Relaxed point defects in FeCo2B (Pnma)

Each is one defect in a periodic cell, named by the atoms that it adds and removes. Nearby atoms may have rearranged, and its site needn't be the most stable one. Unless it was free, the lattice is the bulk crystal's, which may come from another functional.

Al in place of one B atom (AlB23Co48Fe24, net moment 133.1 μB), relaxed in r2SCAN:
96
Lattice="-5.2559 -6.5226 -4.4399 -5.2559 6.5226 -4.4399 0 0 -13.3196" pbc="T T T"
Fe -8.005 -1.568 -19.432
Co -9.723 0.296 -19.38
Co -6.963 -3.597 -18.474
Co -6.674 0.209 -18.43
Co -6.67 3.054 -18.429
Al -8.347 1.634 -18.194
B -7.292 -1.609 -17.428
Fe -5.175 -4.89 -17.215
Fe -5.12 1.632 -17.165
Co -8.82 -0.379 -17.06
Co -6.274 -2.908 -16.26
Co -6.202 -0.349 -16.178
Co -6.201 3.613 -16.178
B -4.692 -1.636 -15.911
Fe -7.79 1.631 -15.903
B -4.691 4.899 -15.912
B -5.906 -4.891 -15.192
B -5.817 1.632 -15.147
Fe -2.75 -1.694 -14.991
Fe -7.999 -1.616 -14.983
Co -4.47 -3.554 -14.941
Co -9.592 0.341 -14.845
Co -4.3 0.337 -14.847
Co -4.3 2.927 -14.846
Co -6.976 -3.59 -14.014
Co -6.938 0.34 -13.97
Co -1.707 0.338 -14.034
Co -6.938 2.924 -13.97
Fe -5.361 -1.627 -13.857
Fe -5.361 4.892 -13.857
B -8.479 1.632 -13.658
B -3.217 1.631 -13.675
B -7.301 -1.624 -12.961
B -2.036 -1.649 -12.987
Fe -5.238 -4.89 -12.782
Fe -5.146 1.632 -12.765
Co -3.565 -2.879 -12.62
Co -8.828 -0.337 -12.628
Co -3.568 -0.337 -12.629
Co -3.568 3.602 -12.629
Co -6.207 -2.911 -11.786
Co -1.017 -0.35 -11.819
Co -6.192 -0.34 -11.777
Co -6.192 3.604 -11.777
Fe -2.553 1.632 -11.652
Fe -7.772 1.632 -11.646
B -4.673 -1.63 -11.458
B -4.673 4.895 -11.458
B -5.854 -4.891 -10.738
B -5.837 1.632 -10.743
Fe -7.98 -1.616 -10.551
Fe -2.743 -1.642 -10.543
Co -4.336 -3.6 -10.405
Co -4.319 0.34 -10.407
Co -9.564 0.36 -10.426
Co -4.319 2.924 -10.407
Co -6.946 -3.597 -9.567
Co -6.937 0.349 -9.571
Co -1.72 0.332 -9.573
Co -6.937 2.915 -9.571
Fe -5.359 -1.625 -9.427
Fe -5.359 4.889 -9.427
B -8.475 1.632 -9.231
B -3.222 1.632 -9.234
B -7.29 -1.624 -8.523
B -2.045 -1.634 -8.522
Fe -5.161 -4.891 -8.333
Fe -5.139 1.632 -8.331
Co -3.573 -2.922 -8.188
Co -8.809 -0.321 -8.196
Co -3.57 -0.349 -8.187
Co -3.57 3.613 -8.187
Co -6.162 -0.341 -7.373
Co -6.162 3.605 -7.373
Co -6.196 -2.913 -7.348
Co -0.951 -0.347 -7.346
Fe -7.72 1.634 -7.273
Fe -2.525 1.632 -7.212
B -4.661 -1.635 -7.001
B -4.661 4.9 -7.001
B -5.846 -4.89 -6.313
B -5.818 1.632 -6.291
Fe -2.724 -1.642 -6.111
Co -4.308 -3.617 -5.986
Co -4.274 0.335 -5.973
Co -4.273 2.93 -5.974
Co -1.69 0.338 -5.127
Fe -5.313 -1.699 -4.963
Fe -5.313 4.965 -4.963
B -3.207 1.632 -4.793
B -2.034 -1.635 -4.083
Co -3.553 -2.937 -3.756
Co -3.563 -0.354 -3.748
Co -3.564 3.618 -3.748
Co -0.94 -0.345 -2.907
Fe -2.522 1.632 -2.776

As in place of one Fe atom (AsB24Co48Fe23, net moment 129.7 μB), relaxed in r2SCAN:
96
Lattice="-5.2559 -6.5226 -4.4399 -5.2559 6.5226 -4.4399 0 0 -13.3196" pbc="T T T"
Fe -7.981 -1.626 -19.431
Co -9.552 0.318 -19.219
Co -6.944 -3.61 -18.487
Co -6.932 0.342 -18.436
Co -6.932 2.92 -18.436
B -8.451 1.631 -18.102
B -7.275 -1.662 -17.403
As -5.224 -4.892 -17.229
Fe -5.144 1.631 -17.197
Co -8.793 -0.36 -17.047
Co -6.167 -2.948 -16.237
Co -6.182 -0.356 -16.228
Co -6.182 3.618 -16.228
Fe -7.763 1.631 -16.082
B -4.663 -1.65 -15.873
B -4.663 4.911 -15.873
B -5.83 1.631 -15.179
B -5.819 -4.892 -15.035
Fe -7.969 -1.65 -14.999
Fe -2.725 -1.635 -14.991
Co -9.563 0.338 -14.857
Co -4.296 -3.579 -14.779
Co -4.305 0.343 -14.846
Co -4.305 2.919 -14.846
Co -6.942 -3.593 -13.983
Co -6.936 0.338 -14.013
Co -1.688 0.348 -14.047
Co -6.936 2.924 -14.013
Fe -5.354 -1.613 -13.846
Fe -5.354 4.874 -13.846
B -8.454 1.631 -13.693
B -3.209 1.631 -13.653
B -7.299 -1.635 -12.961
B -2.019 -1.599 -12.963
Fe -5.154 1.631 -12.772
Fe -5.127 -4.892 -12.742
Co -8.824 -0.348 -12.652
Co -3.537 -2.901 -12.607
Co -3.558 -0.328 -12.627
Co -3.558 3.589 -12.627
Co -6.188 -2.914 -11.781
Co -6.198 -0.34 -11.787
Co -0.912 -0.313 -11.797
Co -6.198 3.602 -11.787
Fe -7.779 1.631 -11.665
Fe -2.549 1.631 -11.574
B -4.663 -1.618 -11.446
B -4.663 4.879 -11.446
B -5.837 -4.892 -10.734
B -5.853 1.631 -10.737
Fe -7.999 -1.627 -10.561
Fe -2.713 -1.611 -10.559
Co -9.576 0.347 -10.471
Co -4.307 -3.599 -10.417
Co -4.326 0.338 -10.401
Co -4.326 2.923 -10.401
Co -6.962 -3.599 -9.577
Co -6.961 0.34 -9.571
Co -6.961 2.921 -9.571
Co -1.686 0.332 -9.543
Fe -5.374 -1.628 -9.427
Fe -5.374 4.889 -9.427
B -8.481 1.631 -9.261
B -3.215 1.631 -9.229
B -7.326 -1.596 -8.523
B -2.043 -1.626 -8.521
Fe -5.149 -4.892 -8.39
Fe -5.157 1.631 -8.333
Co -3.568 -2.913 -8.212
Co -8.863 -0.319 -8.193
Co -3.574 -0.34 -8.183
Co -3.574 3.601 -8.183
Co -6.21 -2.913 -7.38
Co -6.201 -0.336 -7.346
Co -0.932 -0.347 -7.341
Co -6.201 3.598 -7.346
Fe -7.77 1.631 -7.194
Fe -2.516 1.631 -7.211
B -4.681 -1.634 -7.034
B -4.681 4.895 -7.034
B -5.879 -4.892 -6.441
B -5.834 1.631 -6.298
Fe -2.743 -1.634 -6.121
Co -4.32 -3.609 -6.032
Co -4.318 0.344 -5.97
Co -4.318 2.918 -5.97
Co -1.706 0.338 -5.137
Fe -5.36 -1.627 -5.019
Fe -5.36 4.889 -5.019
B -3.224 1.631 -4.803
B -2.07 -1.665 -4.083
Co -3.607 -2.942 -3.753
Co -3.582 -0.362 -3.753
Co -3.582 3.623 -3.753
Co -0.954 -0.348 -2.94
Fe -2.554 1.631 -2.792

As in place of one Co atom (AsB24Co47Fe24, net moment 130.7 μB), relaxed in r2SCAN:
96
Lattice="-5.2559 -6.5226 -4.4399 -5.2559 6.5226 -4.4399 0 0 -13.3196" pbc="T T T"
Fe -7.972 -1.701 -19.431
As -9.458 0.372 -19.369
Co -6.924 2.935 -18.467
Co -6.948 -3.606 -18.447
Co -6.861 0.37 -18.418
B -8.416 1.725 -17.972
B -7.301 -1.618 -17.39
Fe -5.175 -4.863 -17.276
Co -8.866 -0.328 -17.154
Fe -5.135 1.633 -17.202
Co -6.191 -2.925 -16.225
Co -6.188 -0.35 -16.213
Co -6.262 3.576 -16.213
Fe -7.782 1.586 -16.021
B -4.683 4.724 -16.01
B -4.669 -1.638 -15.894
B -5.925 -4.827 -15.215
B -5.835 1.615 -15.175
Fe -7.993 -1.614 -15.021
Fe -2.731 -1.634 -14.983
Co -9.572 0.329 -14.863
Co -4.321 2.906 -14.865
Co -4.302 -3.657 -14.841
Co -4.312 0.327 -14.841
Co -6.962 -3.58 -13.999
Co -6.933 0.331 -13.993
Co -1.682 0.333 -13.993
Co -6.95 2.908 -13.996
Fe -5.35 -1.646 -13.862
Fe -5.408 4.88 -13.932
B -8.471 1.616 -13.679
B -3.216 1.625 -13.682
B -7.3 -1.621 -12.978
B -2.034 -1.604 -12.941
Fe -5.147 1.635 -12.765
Fe -5.166 -4.84 -12.734
Co -3.554 -2.913 -12.615
Co -8.822 -0.336 -12.625
Co -3.574 -0.337 -12.621
Co -3.581 3.619 -12.644
Co -6.197 -2.898 -11.78
Co -6.195 -0.338 -11.783
Co -6.196 3.618 -11.799
Co -0.889 -0.356 -11.748
Fe -2.554 1.629 -11.65
Fe -7.782 1.634 -11.646
B -4.675 4.918 -11.481
B -4.661 -1.624 -11.448
B -5.837 -4.907 -10.737
B -5.85 1.64 -10.742
Fe -7.979 -1.618 -10.549
Fe -2.739 -1.615 -10.536
Co -4.317 -3.603 -10.404
Co -9.573 0.337 -10.397
Co -4.331 0.356 -10.403
Co -4.33 2.934 -10.417
Co -6.914 -3.607 -9.582
Co -6.938 0.342 -9.558
Co -6.939 2.926 -9.567
Co -1.77 0.382 -9.549
Fe -5.352 -1.624 -9.422
Fe -5.356 4.898 -9.434
B -8.464 1.623 -9.251
B -3.246 1.664 -9.219
B -7.283 -1.632 -8.527
B -2.05 -1.617 -8.522
Fe -5.147 -4.902 -8.334
Fe -5.156 1.638 -8.32
Co -3.566 -2.918 -8.191
Co -3.593 -0.344 -8.174
Co -3.573 3.619 -8.187
Co -8.818 -0.369 -8.149
Co -6.185 -2.929 -7.353
Co -0.947 -0.325 -7.367
Co -6.176 3.626 -7.351
Co -6.191 -0.35 -7.336
Fe -7.684 1.676 -7.288
Fe -2.522 1.634 -7.207
B -4.668 -1.643 -6.998
B -4.658 4.908 -6.998
B -5.836 -4.897 -6.305
B -5.819 1.633 -6.287
Fe -2.726 -1.631 -6.116
Co -4.311 -3.599 -5.972
Co -4.303 0.343 -5.958
Co -4.3 2.924 -5.977
Co -1.688 0.335 -5.129
Fe -5.361 -1.628 -4.978
Fe -5.353 4.885 -4.975
B -3.196 1.636 -4.794
B -2.039 -1.629 -4.088
Co -3.514 3.568 -3.777
Co -3.57 -2.918 -3.747
Co -3.567 -0.347 -3.744
Co -0.937 -0.343 -2.904
Fe -2.517 1.615 -2.755

As in place of one B atom (AsB23Co48Fe24, net moment 132 μB), relaxed in r2SCAN:
96
Lattice="-5.2559 -6.5226 -4.4399 -5.2559 6.5226 -4.4399 0 0 -13.3196" pbc="T T T"
Fe -8.001 -1.579 -19.446
Co -9.741 0.296 -19.381
Co -6.964 -3.594 -18.48
Co -6.682 0.269 -18.432
Co -6.682 2.992 -18.432
As -8.416 1.631 -18.153
B -7.29 -1.607 -17.439
Fe -5.18 -4.892 -17.225
Co -8.816 -0.385 -17.067
Fe -5.082 1.631 -17.133
Co -6.284 -2.909 -16.267
Co -6.2 -0.352 -16.178
Co -6.2 3.613 -16.178
B -4.697 -1.651 -15.914
Fe -7.771 1.631 -15.89
B -4.697 4.912 -15.914
B -5.936 -4.892 -15.219
B -5.804 1.631 -15.128
Fe -2.745 -1.682 -15.006
Fe -8.003 -1.615 -14.985
Co -4.485 -3.558 -14.941
Co -9.593 0.338 -14.845
Co -4.291 0.331 -14.848
Co -4.291 2.93 -14.848
Co -6.983 -3.589 -14.018
Co -6.938 0.338 -13.969
Co -1.708 0.332 -14.04
Co -6.938 2.923 -13.969
Fe -5.367 -1.622 -13.862
Fe -5.367 4.883 -13.862
B -8.48 1.631 -13.66
B -3.215 1.631 -13.678
B -2.034 -1.655 -13
B -7.306 -1.626 -12.962
Fe -5.303 -4.892 -12.761
Fe -5.143 1.631 -12.767
Co -3.56 -2.876 -12.627
Co -8.831 -0.338 -12.625
Co -3.568 -0.347 -12.631
Co -3.568 3.608 -12.631
Co -6.214 -2.905 -11.781
Co -1.028 -0.353 -11.827
Co -6.195 -0.341 -11.776
Co -6.195 3.603 -11.776
Fe -2.571 1.631 -11.657
Fe -7.778 1.631 -11.644
B -4.673 -1.635 -11.465
B -4.673 4.896 -11.465
B -5.857 -4.892 -10.716
B -5.84 1.631 -10.749
Fe -7.983 -1.613 -10.546
Fe -2.747 -1.646 -10.545
Co -4.337 -3.599 -10.405
Co -4.323 0.339 -10.411
Co -9.569 0.354 -10.422
Co -4.323 2.922 -10.411
Co -6.946 -3.596 -9.564
Co -6.939 0.349 -9.569
Co -1.727 0.328 -9.578
Co -6.939 2.913 -9.569
Fe -5.359 -1.624 -9.43
Fe -5.359 4.885 -9.43
B -8.476 1.631 -9.23
B -3.224 1.631 -9.24
B -7.288 -1.618 -8.521
B -2.05 -1.636 -8.523
Fe -5.143 1.631 -8.353
Fe -5.159 -4.892 -8.333
Co -3.575 -2.923 -8.185
Co -3.575 -0.35 -8.187
Co -8.814 -0.321 -8.202
Co -3.575 3.611 -8.187
Co -6.161 -0.339 -7.37
Co -6.161 3.6 -7.37
Co -6.195 -2.912 -7.35
Co -0.959 -0.357 -7.341
Fe -7.727 1.631 -7.257
Fe -2.522 1.631 -7.218
B -4.661 -1.636 -6.997
B -4.661 4.897 -6.997
B -5.847 -4.892 -6.313
B -5.781 1.631 -6.329
Fe -2.727 -1.648 -6.106
Co -4.313 -3.615 -5.982
Co -4.271 0.333 -5.968
Co -4.271 2.929 -5.968
Co -1.69 0.335 -5.125
Fe -5.323 -1.677 -4.969
Fe -5.323 4.939 -4.969
B -3.2 1.631 -4.8
B -2.032 -1.643 -4.081
Co -3.558 -2.94 -3.762
Co -3.561 -0.363 -3.747
Co -3.561 3.624 -3.747
Co -0.939 -0.35 -2.91
Fe -2.516 1.631 -2.781

Re in place of one Fe atom (B24Co48Fe23Re, net moment 131.7 μB), relaxed in r2SCAN:
96
Lattice="-5.2559 -6.5226 -4.4399 -5.2559 6.5226 -4.4399 0 0 -13.3196" pbc="T T T"
Fe -7.989 -1.625 -19.438
Co -9.56 0.333 -19.297
Co -6.945 0.338 -18.45
Co -6.945 2.923 -18.45
Co -6.965 -3.587 -18.45
B -8.474 1.631 -18.121
B -7.303 -1.632 -17.405
Re -5.176 -4.892 -17.214
Fe -5.153 1.631 -17.223
Co -8.828 -0.342 -17.071
Co -6.2 -2.875 -16.219
Co -6.2 -0.329 -16.231
Co -6.2 3.591 -16.231
Fe -7.785 1.631 -16.09
B -4.671 -1.607 -15.886
B -4.671 4.868 -15.886
B -5.841 1.631 -15.197
B -5.847 -4.892 -15.144
Fe -7.999 -1.616 -14.984
Fe -2.733 -1.636 -14.998
Co -4.304 -3.595 -14.857
Co -9.575 0.346 -14.851
Co -4.317 0.343 -14.848
Co -4.317 2.918 -14.848
Co -6.952 -3.596 -14.007
Co -6.943 0.346 -14.011
Co -1.709 0.325 -14.01
Co -6.943 2.915 -14.011
Fe -5.359 -1.625 -13.859
Fe -5.359 4.886 -13.859
B -8.474 1.631 -13.675
B -3.221 1.631 -13.671
B -7.297 -1.64 -12.965
B -2.047 -1.63 -12.965
Fe -5.156 -4.892 -12.782
Fe -5.156 1.631 -12.777
Co -3.572 -2.919 -12.632
Co -8.817 -0.346 -12.644
Co -3.572 -0.337 -12.621
Co -3.572 3.599 -12.621
Co -6.195 -2.924 -11.788
Co -0.944 -0.387 -11.779
Co -6.198 -0.343 -11.793
Co -6.198 3.605 -11.793
Fe -7.772 1.631 -11.659
Fe -2.543 1.631 -11.627
B -4.673 -1.631 -11.457
B -4.673 4.893 -11.457
B -5.845 -4.892 -10.752
B -5.845 1.631 -10.749
Fe -7.981 -1.638 -10.559
Fe -2.744 -1.646 -10.544
Co -4.319 -3.607 -10.411
Co -9.543 0.319 -10.439
Co -4.325 0.341 -10.405
Co -4.325 2.92 -10.405
Co -6.939 -3.606 -9.569
Co -6.94 0.34 -9.572
Co -1.696 0.334 -9.567
Co -6.94 2.921 -9.572
Fe -5.357 -1.636 -9.428
Fe -5.357 4.898 -9.428
B -8.475 1.631 -9.217
B -3.216 1.631 -9.231
B -7.286 -1.657 -8.529
B -2.041 -1.621 -8.526
Fe -5.149 -4.892 -8.317
Fe -5.153 1.631 -8.331
Co -3.561 -2.915 -8.204
Co -8.809 -0.378 -8.192
Co -3.573 -0.338 -8.19
Co -3.573 3.599 -8.19
Co -6.192 -0.347 -7.354
Co -6.192 3.609 -7.354
Co -6.189 -2.923 -7.346
Co -0.939 -0.337 -7.349
Fe -7.77 1.631 -7.197
Fe -2.529 1.631 -7.2
B -4.663 -1.629 -7.022
B -4.663 4.89 -7.022
B -5.829 -4.892 -6.251
B -5.843 1.631 -6.305
Fe -2.725 -1.623 -6.119
Co -4.287 -3.58 -5.999
Co -4.319 0.341 -5.969
Co -4.319 2.92 -5.969
Co -1.683 0.345 -5.129
Fe -5.36 -1.628 -4.991
Fe -5.36 4.889 -4.991
B -3.212 1.631 -4.797
B -2.03 -1.604 -4.089
Co -3.554 -2.883 -3.752
Co -3.565 -0.329 -3.751
Co -3.565 3.59 -3.751
Co -0.933 -0.338 -2.906
Fe -2.511 1.631 -2.77

Re in place of one Co atom (B24Co47Fe24Re, net moment 132.6 μB), relaxed in r2SCAN:
96
Lattice="-5.2559 -6.5226 -4.4399 -5.2559 6.5226 -4.4399 0 0 -13.3196" pbc="T T T"
Fe -7.957 -1.696 -19.437
Re -9.562 0.345 -19.302
Co -6.937 0.347 -18.451
Co -6.924 2.939 -18.461
Co -6.926 -3.621 -18.439
B -8.444 1.69 -18.051
B -7.288 -1.624 -17.404
Fe -5.151 -4.889 -17.228
Fe -5.155 1.628 -17.22
Co -8.809 -0.361 -17.038
Co -6.201 -2.914 -16.227
Co -6.202 -0.335 -16.223
Co -6.206 3.593 -16.225
Fe -7.783 1.63 -16.044
B -4.678 -1.613 -15.896
B -4.675 4.864 -15.899
B -5.879 -4.835 -15.196
B -5.837 1.616 -15.187
Fe -7.989 -1.623 -14.982
Fe -2.728 -1.624 -15.021
Co -4.312 0.335 -14.851
Co -4.317 2.903 -14.852
Co -4.308 -3.548 -14.846
Co -9.579 0.345 -14.838
Co -6.955 -3.583 -13.996
Co -6.942 0.342 -14.001
Co -1.694 0.338 -14.03
Co -6.948 2.911 -14.006
Fe -5.358 -1.62 -13.854
Fe -5.381 4.835 -13.845
B -8.471 1.628 -13.668
B -3.212 1.623 -13.678
B -7.297 -1.629 -12.953
B -2.051 -1.65 -13.006
Fe -5.147 1.635 -12.775
Fe -5.158 -4.843 -12.722
Co -3.557 -2.918 -12.61
Co -8.818 -0.339 -12.628
Co -3.563 -0.342 -12.631
Co -3.556 3.6 -12.633
Co -6.202 -2.9 -11.768
Co -0.99 -0.37 -11.832
Co -6.188 -0.333 -11.79
Co -6.2 3.599 -11.782
Fe -7.777 1.631 -11.644
Fe -2.539 1.632 -11.649
B -4.665 -1.623 -11.451
B -4.668 4.883 -11.452
B -5.846 -4.883 -10.722
B -5.836 1.636 -10.746
Fe -7.987 -1.62 -10.547
Fe -2.732 -1.626 -10.544
Co -4.319 -3.595 -10.397
Co -9.569 0.344 -10.415
Co -4.31 0.346 -10.411
Co -4.315 2.926 -10.405
Co -6.947 -3.6 -9.565
Co -6.927 0.344 -9.576
Co -1.686 0.348 -9.569
Co -6.942 2.92 -9.565
Fe -5.352 -1.621 -9.418
Fe -5.356 4.895 -9.424
B -8.462 1.62 -9.242
B -3.212 1.633 -9.231
B -7.288 -1.653 -8.527
B -2.045 -1.626 -8.512
Fe -5.151 -4.896 -8.339
Fe -5.147 1.634 -8.332
Co -3.563 -2.917 -8.186
Co -8.798 -0.366 -8.218
Co -3.564 -0.335 -8.189
Co -3.568 3.608 -8.18
Co -6.176 -2.933 -7.354
Co -0.924 -0.333 -7.358
Co -6.178 3.616 -7.357
Co -6.206 -0.347 -7.348
Fe -2.522 1.633 -7.203
Fe -7.733 1.656 -7.249
B -4.667 -1.626 -7.013
B -4.663 4.903 -7.013
B -5.834 -4.891 -6.314
B -5.835 1.63 -6.3
Fe -2.727 -1.628 -6.118
Co -4.307 -3.602 -5.971
Co -4.32 0.339 -5.971
Co -4.309 2.919 -5.972
Co -1.69 0.338 -5.137
Fe -5.357 -1.631 -4.984
Fe -5.353 4.894 -4.991
B -3.211 1.625 -4.8
B -2.041 -1.625 -4.089
Co -3.57 -2.915 -3.755
Co -3.569 -0.338 -3.756
Co -3.573 3.586 -3.753
Co -0.931 -0.335 -2.918
Fe -2.522 1.63 -2.771

Re in place of one B atom (B23Co48Fe24Re, net moment 131.8 μB), relaxed in r2SCAN:
96
Lattice="-5.2559 -6.5226 -4.4399 -5.2559 6.5226 -4.4399 0 0 -13.3196" pbc="T T T"
Fe -8.046 -1.692 -19.47
Co -9.666 0.335 -19.319
Co -6.97 -3.628 -18.463
Co -6.655 -0.108 -18.534
Co -6.655 3.369 -18.534
Re -7.994 1.631 -18.146
B -7.288 -1.726 -17.436
Fe -5.164 -4.892 -17.224
Fe -5.229 1.631 -17.248
Co -8.776 -0.415 -17.077
Co -6.265 -2.949 -16.221
Co -6.235 -0.364 -16.204
Co -6.235 3.625 -16.204
B -4.715 -1.659 -15.913
B -4.715 4.92 -15.913
Fe -7.854 1.631 -15.803
B -5.881 -4.892 -15.183
B -5.881 1.631 -15.197
Fe -8.004 -1.638 -14.973
Fe -2.79 -1.569 -15.03
Co -4.41 -3.596 -14.88
Co -4.355 0.358 -14.865
Co -4.355 2.903 -14.865
Co -9.602 0.328 -14.845
Co -6.968 -3.608 -13.982
Co -6.937 0.322 -13.963
Co -1.714 0.367 -14.023
Co -6.937 2.94 -13.963
Fe -5.363 -1.637 -13.865
Fe -5.363 4.899 -13.865
B -8.479 1.631 -13.657
B -3.243 1.631 -13.661
B -7.302 -1.63 -12.955
B -2.032 -1.535 -12.996
Fe -5.142 -4.892 -12.794
Fe -5.173 1.631 -12.771
Co -3.52 -2.847 -12.637
Co -8.833 -0.344 -12.63
Co -3.596 -0.31 -12.625
Co -3.596 3.571 -12.625
Co -6.2 -2.924 -11.784
Co -6.189 -0.352 -11.779
Co -1.009 -0.312 -11.781
Co -6.189 3.613 -11.779
Fe -7.761 1.631 -11.666
Fe -2.56 1.631 -11.622
B -4.668 -1.628 -11.461
B -4.668 4.889 -11.461
B -5.84 1.631 -10.753
B -5.859 -4.892 -10.747
Fe -7.988 -1.632 -10.559
Fe -2.748 -1.623 -10.533
Co -4.346 -3.589 -10.405
Co -4.335 0.343 -10.39
Co -9.545 0.376 -10.45
Co -4.335 2.918 -10.39
Co -6.972 -3.606 -9.571
Co -6.938 0.346 -9.597
Co -6.938 2.916 -9.597
Co -1.712 0.346 -9.542
Fe -5.375 -1.632 -9.439
Fe -5.375 4.894 -9.439
B -8.463 1.631 -9.27
B -3.237 1.631 -9.223
B -7.306 -1.668 -8.533
B -2.046 -1.632 -8.515
Fe -5.166 -4.892 -8.349
Fe -5.139 1.631 -8.258
Co -3.577 -2.917 -8.19
Co -3.58 -0.358 -8.189
Co -8.768 -0.31 -8.166
Co -3.58 3.619 -8.189
Co -6.163 -0.377 -7.439
Co -6.163 3.639 -7.439
Co -6.199 -2.937 -7.35
Co -0.944 -0.338 -7.344
Fe -7.7 1.631 -7.345
Fe -2.528 1.631 -7.216
B -4.677 -1.644 -6.971
B -4.677 4.906 -6.971
B -5.851 -4.892 -6.332
Fe -2.732 -1.629 -6.119
B -5.936 1.631 -6.134
Co -4.29 -3.638 -6.01
Co -4.315 0.325 -5.99
Co -4.315 2.936 -5.99
Co -1.716 0.345 -5.131
Fe -5.243 -1.832 -4.879
Fe -5.243 5.093 -4.879
B -3.253 1.631 -4.802
B -2.05 -1.594 -4.093
Co -3.608 -0.337 -3.768
Co -3.608 3.598 -3.768
Co -3.512 -2.951 -3.726
Co -0.943 -0.324 -2.91
Fe -2.55 1.631 -2.778
